Relaxed surfaces of Nb4GaB (Cmcm)

Miller indices refer to the conventional cell with roughly a = 3.3 Å, b = 35.3 Å, c = 3.2 Å. A slab's termination, or an adsorbate's site, needn't be the most stable one. Unless it was free, the lattice is the bulk crystal's, which may come from another functional.

A (010) slab (2 B, 2 Ga and 8 Nb atoms), relaxed in r2SCAN with the first 5 atoms held:
12
Lattice="3.2937 0 0 0 3.3712 0 0 0 29.7949" pbc="T T F"
Nb 2.47 1.686 12.166
Ga 0.823 0 13.629
Nb 2.47 1.686 15.024
Nb 0.823 0 16.737
B 2.47 1.686 17.506
Nb 0.823 0 7.497
Nb 2.47 1.686 8.933
Nb 0.823 0 10.557
B 0.823 1.686 18.553
Nb 2.47 0 19.272
Nb 0.823 1.686 21.028
Ga 2.47 0 22.263

A (1 15 0) slab (12 B, 12 Ga and 48 Nb atoms), relaxed in r2SCAN:
72
Lattice="3.2937 0 0 0 30.1798 0 0 0 25.8133" pbc="T T F"
Ga 2.47 14.284 7.552
Nb 0.823 12.228 7.689
Nb 2.47 26.505 7.843
Nb 0.823 24.246 8.137
B 0.823 8.259 8.246
Nb 2.47 10.039 8.401
Nb 2.47 21.894 8.491
B 2.47 7.656 8.691
Nb 0.823 5.846 8.761
Nb 0.823 19.594 8.934
Ga 0.823 1.184 9.015
Ga 2.47 17.319 9.016
Nb 2.47 3.435 9.073
Nb 2.47 29.22 9.365
Nb 0.823 15.202 9.463
B 0.823 11.069 9.849
Nb 0.823 27.004 9.911
Nb 2.47 12.84 10.08
Nb 2.47 24.718 10.322
Nb 0.823 8.718 10.546
Nb 0.823 22.402 10.623
B 2.47 10.505 10.718
Nb 2.47 6.276 10.865
Ga 2.47 20.196 11.004
Ga 0.823 4.078 11.149
Nb 2.47 1.883 11.223
Nb 0.823 18.037 11.164
B 0.823 13.877 11.589
Nb 0.823 29.806 11.708
Nb 2.47 15.674 11.801
Nb 2.47 27.603 12.204
Nb 0.823 11.52 12.269
B 2.47 13.332 12.475
Nb 0.823 25.282 12.548
Nb 2.47 9.148 12.769
Ga 2.47 23.071 12.805
Ga 0.823 6.949 13.009
Nb 0.823 20.873 13.044
Nb 2.47 4.738 13.266
B 0.823 16.689 13.339
Nb 2.47 18.5 13.545
Nb 0.823 2.417 13.61
Nb 0.823 14.347 14.012
Nb 2.47 0.214 14.105
B 2.47 16.143 14.225
Nb 2.47 11.983 14.649
Nb 0.823 28.137 14.591
Ga 2.47 25.942 14.664
Ga 0.823 9.825 14.81
Nb 0.823 23.744 14.948
B 0.823 19.516 15.095
Nb 2.47 7.618 15.191
Nb 2.47 21.302 15.268
Nb 0.823 5.303 15.491
Nb 0.823 17.181 15.734
Nb 2.47 3.017 15.902
B 2.47 18.951 15.964
Nb 0.823 0.8 16.449
Nb 2.47 14.819 16.351
Nb 0.823 26.585 16.74
Ga 0.823 12.702 16.798
Ga 2.47 28.836 16.798
Nb 2.47 10.426 16.88
B 0.823 22.364 17.122
Nb 2.47 24.175 17.052
Nb 0.823 8.126 17.323
Nb 0.823 19.982 17.412
B 2.47 21.762 17.568
Nb 2.47 5.774 17.676
Nb 0.823 3.515 17.97
Nb 2.47 17.793 18.124
Ga 0.823 15.737 18.261
